Relaxed structures: Im-3m Na(110) on C2/m Pt3Si(110)

8 cells of Na(110) on 4 of Pt3Si(110), with [3-3-1] along [1-14]; the film is strained by +3.9% and +1.0% in the plane and −1.4% along its normal. The learned potential PET-MAD placed the film on the substrate, for up to three pairs of terminations. DFT then relaxed up to 6 Å on each side of the interface, with the rest of the substrate held and the rest of the film rigid, and the same atoms of each slab alone.

The interface (Na32Pt72Si24), relaxed in r2SCAN+rVV10:
128
Lattice="8.1436 4.8232 0 -5.2425 9.6463 0 0 0 36" pbc="T T F"
Pt 0.371 1.302 6.57
Pt -2.25 6.125 6.57
Pt 3.132 6.125 6.57
Pt 0.511 10.949 6.57
Pt 3.02 1.971 6.747
Pt 0.399 6.794 6.747
Pt 5.781 6.794 6.747
Pt 3.16 11.618 6.747
Si -1.212 4.053 6.752
Pt 1.141 4.097 6.812
Si 4.17 4.053 6.752
Pt 6.523 4.097 6.812
Si -3.833 8.876 6.752
Pt -1.48 8.921 6.812
Si 1.549 8.876 6.752
Pt 3.902 8.921 6.812
Si 1.815 2.638 8.697
Si -0.806 7.461 8.697
Si 4.576 7.461 8.697
Si 1.955 12.284 8.697
Pt -0.513 2.689 8.815
Pt -3.134 7.512 8.815
Pt 2.248 7.512 8.815
Pt -0.373 12.335 8.815
Pt -2.44 4.761 8.902
Pt 2.942 4.761 8.902
Pt -5.061 9.584 8.902
Pt 0.321 9.584 8.902
Pt 0.263 5.377 9.277
Pt 5.645 5.377 9.277
Pt -2.358 10.2 9.277
Pt 3.024 10.2 9.277
Pt 2.893 2.872 10.919
Pt 0.272 7.695 10.919
Pt 5.654 7.695 10.919
Pt 3.033 12.519 10.919
Pt 0.21 3.457 11.334
Pt 5.592 3.457 11.334
Pt -2.411 8.28 11.334
Pt 2.971 8.28 11.334
Pt 0.95 0.784 11.386
Pt -1.672 5.607 11.386
Si 1.367 5.598 11.398
Pt 3.711 5.607 11.386
Si 6.749 5.598 11.398
Si -1.254 10.421 11.398
Pt 1.09 10.43 11.386
Si 4.128 10.421 11.398
Si -0.947 4.208 13.341
Si 4.435 4.208 13.341
Si -3.568 9.031 13.341
Si 1.814 9.031 13.341
Pt 2.091 4.199 13.353
Pt 0.21 6.349 13.405
Pt 5.592 6.349 13.405
Pt -0.53 9.022 13.353
Pt 4.853 9.022 13.353
Pt -2.411 11.172 13.405
Pt 2.971 11.172 13.405
Pt 2.231 13.845 13.353
Pt 0.157 2.122 13.827
Pt -2.468 6.936 13.826
Pt 2.912 6.937 13.813
Pt 0.291 11.754 13.824
Pt 0.147 4.412 15.495
Pt 5.548 4.407 15.485
Pt -2.47 9.231 15.495
Pt 2.908 9.249 15.491
Pt 0.119 0.213 15.839
Pt -2.518 5.014 15.848
Pt 2.863 4.997 15.818
Pt 3.565 2.282 15.936
Pt 0.938 7.118 15.911
Pt 6.307 7.124 15.919
Pt 0.237 9.826 15.854
Pt 3.667 11.942 15.92
Si -1.399 7.151 16.049
Si 3.971 7.156 16.008
Si 1.23 2.341 16.083
Si 1.338 11.967 16.06
Pt 4.616 5.682 17.913
Si 6.962 5.698 17.875
Si 1.673 5.766 17.872
Si 4.325 10.483 17.868
Si -0.904 10.552 17.947
Pt -0.691 5.668 17.978
Pt -2.654 7.737 18.028
Pt 2.78 7.845 18.043
Pt -3.261 10.49 17.985
Pt 1.987 10.516 18.027
Pt -0.027 2.955 18.059
Pt 0.149 12.678 18.075
Pt 2.615 3.654 18.242
Pt 2.826 13.327 18.244
Pt 0.017 8.419 18.264
Pt 5.429 8.457 18.279
Na 0.353 1.153 20.404
Na 0.81 4.711 20.442
Na -2.404 5.581 20.443
Na 4.566 6.693 20.524
Na -1.933 9.002 20.475
Na 3.887 2.83 20.611
Na 1.711 8.813 20.552
Na 2.031 12.125 20.589
Na -1.075 3.564 23.522
Na 6.327 4.785 23.543
Na -0.298 7.198 23.512
Na 0.344 10.805 23.64
Na 4.116 11.628 23.61
Na 2.657 4.395 23.66
Na 3.405 8.03 23.709
Na -3.306 10.409 23.674
Na 0.463 2.215 26.539
Na 4.172 2.818 26.539
Na -2.521 5.23 26.539
Na 1.189 5.833 26.539
Na 4.898 6.436 26.539
Na -1.795 8.847 26.539
Na 1.914 9.45 26.539
Na 2.639 13.068 26.539
Na -1.028 3.727 29.452
Na 2.681 4.33 29.452
Na 6.39 4.933 29.452
Na -0.303 7.344 29.452
Na 3.406 7.947 29.452
Na -3.287 10.359 29.452
Na 0.422 10.961 29.452
Na 4.131 11.564 29.452

The strained slab of Im-3m Na(110) alone (Na32), relaxed in r2SCAN+rVV10:
32
Lattice="8.1436 4.8232 0 -5.2425 9.6463 0 0 0 22.4" pbc="T T F"
Na 0.472 2.206 6.847
Na 4.183 2.808 6.845
Na -2.507 5.224 6.845
Na 1.195 5.827 6.846
Na -1.786 8.838 6.847
Na 1.924 9.441 6.845
Na 2.646 13.062 6.845
Na 4.907 6.429 6.857
Na -1.018 3.719 9.72
Na 2.692 4.323 9.716
Na 6.402 4.925 9.725
Na -0.297 7.333 9.723
Na 3.41 7.942 9.727
Na -3.278 10.348 9.721
Na 0.431 10.955 9.72
Na 4.138 11.555 9.716
Na 0.47 2.213 12.643
Na 4.179 2.816 12.643
Na -2.514 5.228 12.643
Na 1.195 5.831 12.643
Na 4.904 6.434 12.643
Na -1.789 8.845 12.643
Na 1.921 9.448 12.643
Na 2.646 13.066 12.643
Na -1.022 3.725 15.556
Na 2.688 4.327 15.556
Na 6.397 4.93 15.556
Na -0.296 7.342 15.556
Na 3.413 7.945 15.556
Na -3.28 10.357 15.556
Na 0.429 10.959 15.556
Na 4.138 11.562 15.556

The interface (Na32Pt72Si24), relaxed in r2SCAN+rVV10:
128
Lattice="8.1436 4.8232 0 -5.2425 9.6463 0 0 0 36" pbc="T T F"
Pt -0.698 2.626 6.578
Si 1.598 2.647 6.578
Pt -3.319 7.449 6.578
Pt 2.064 7.449 6.578
Si -1.023 7.47 6.578
Si 4.359 7.47 6.578
Pt -0.558 12.272 6.578
Si 1.738 12.293 6.578
Pt 2.681 4.749 6.732
Pt 0.06 9.572 6.732
Pt 5.442 9.572 6.732
Pt 2.821 14.395 6.732
Pt 0 5.346 6.813
Pt 5.383 5.346 6.813
Pt -2.621 10.17 6.813
Pt 2.761 10.17 6.813
Pt 2.878 2.802 8.693
Pt 0.257 7.625 8.693
Pt 5.64 7.625 8.693
Pt 3.018 12.448 8.693
Si 1.376 5.538 8.8
Si 6.758 5.538 8.8
Si -1.246 10.361 8.8
Si 4.137 10.361 8.8
Pt 0.172 3.501 9.059
Pt 5.554 3.501 9.059
Pt -2.45 8.324 9.059
Pt 2.933 8.324 9.059
Pt 0.922 0.822 9.159
Pt -1.7 5.645 9.159
Pt 3.683 5.645 9.159
Pt 1.062 10.468 9.159
Si -0.947 4.208 11.037
Pt 2.091 4.199 11.05
Si 4.435 4.208 11.037
Si -3.568 9.031 11.037
Pt -0.53 9.022 11.05
Si 1.814 9.031 11.037
Pt 4.853 9.022 11.05
Pt 2.231 13.845 11.05
Pt 0.21 6.349 11.101
Pt 5.592 6.349 11.101
Pt -2.411 11.172 11.101
Pt 2.971 11.172 11.101
Pt 0.14 2.098 11.511
Pt -2.481 6.921 11.511
Pt 2.901 6.921 11.511
Pt 0.28 11.744 11.511
Pt 0.14 4.439 13.187
Pt 5.522 4.439 13.187
Pt -2.481 9.262 13.187
Pt 2.901 9.262 13.187
Pt 0.104 0.176 13.516
Pt 3.528 2.336 13.642
Pt -2.54 5.011 13.569
Pt 2.827 5.05 13.597
Si -1.377 7.132 13.616
Si 4.066 7.16 13.587
Pt 0.206 9.86 13.554
Si 1.451 12.006 13.562
Si 1.189 2.296 13.666
Pt 0.948 7.146 13.663
Pt 6.391 7.102 13.679
Pt 3.781 11.946 13.669
Pt 2.123 10.575 15.492
Pt -0.625 5.702 15.578
Pt 4.775 5.768 15.57
Pt 2.881 7.872 15.617
Si -0.927 10.619 15.603
Pt 0.254 12.724 15.575
Pt 0.068 2.95 15.71
Si 1.713 5.796 15.74
Pt -2.475 7.872 15.653
Pt -3.259 10.565 15.653
Si 4.447 10.652 15.852
Pt 2.933 13.434 15.924
Pt 2.764 3.681 16.002
Pt 0.176 8.536 15.984
Pt 5.521 8.539 15.969
Si 7.012 5.797 16.314
Pt 0.377 10.868 17.681
Pt 3.061 6.006 17.84
Pt 3.093 11.508 17.936
Si 4.131 3.902 17.989
Si -1.32 4.035 17.953
Pt -2.347 6.123 17.956
Pt 0.389 6.666 17.998
Si -3.943 8.779 18.005
Pt 6.426 3.953 18.081
Si 1.453 8.772 18.056
Pt 3.758 8.835 18.129
Pt 2.97 1.872 18.187
Pt 0.974 4.003 18.161
Pt 5.721 6.747 18.189
Pt -1.636 8.845 18.182
Pt 0.298 1.256 18.292
Na 3.316 7.258 20.437
Na 0.295 11.199 20.388
Na 2.583 3.902 20.528
Na -0.729 7.143 20.495
Na 4.146 10.745 20.463
Na -0.714 3.213 20.585
Na 6.586 4.991 20.636
Na -3.108 10.021 20.599
Na 1.869 9.096 23.504
Na -2.505 4.822 23.62
Na 1.145 5.474 23.58
Na 4.877 6.071 23.647
Na 2.672 12.669 23.55
Na 0.512 1.827 23.703
Na -1.807 8.464 23.7
Na -1.063 12.118 23.656
Na -1.018 3.355 26.566
Na 2.691 3.958 26.566
Na 6.4 4.561 26.566
Na -0.293 6.973 26.566
Na 3.416 7.576 26.566
Na -3.277 9.987 26.566
Na 0.432 10.59 26.566
Na 4.141 11.193 26.566
Na 0.474 1.852 29.478
Na -2.51 4.867 29.478
Na 1.199 5.47 29.478
Na 4.908 6.072 29.478
Na -1.785 8.484 29.478
Na 1.924 9.087 29.478
Na -1.06 12.101 29.478
Na 2.65 12.704 29.478
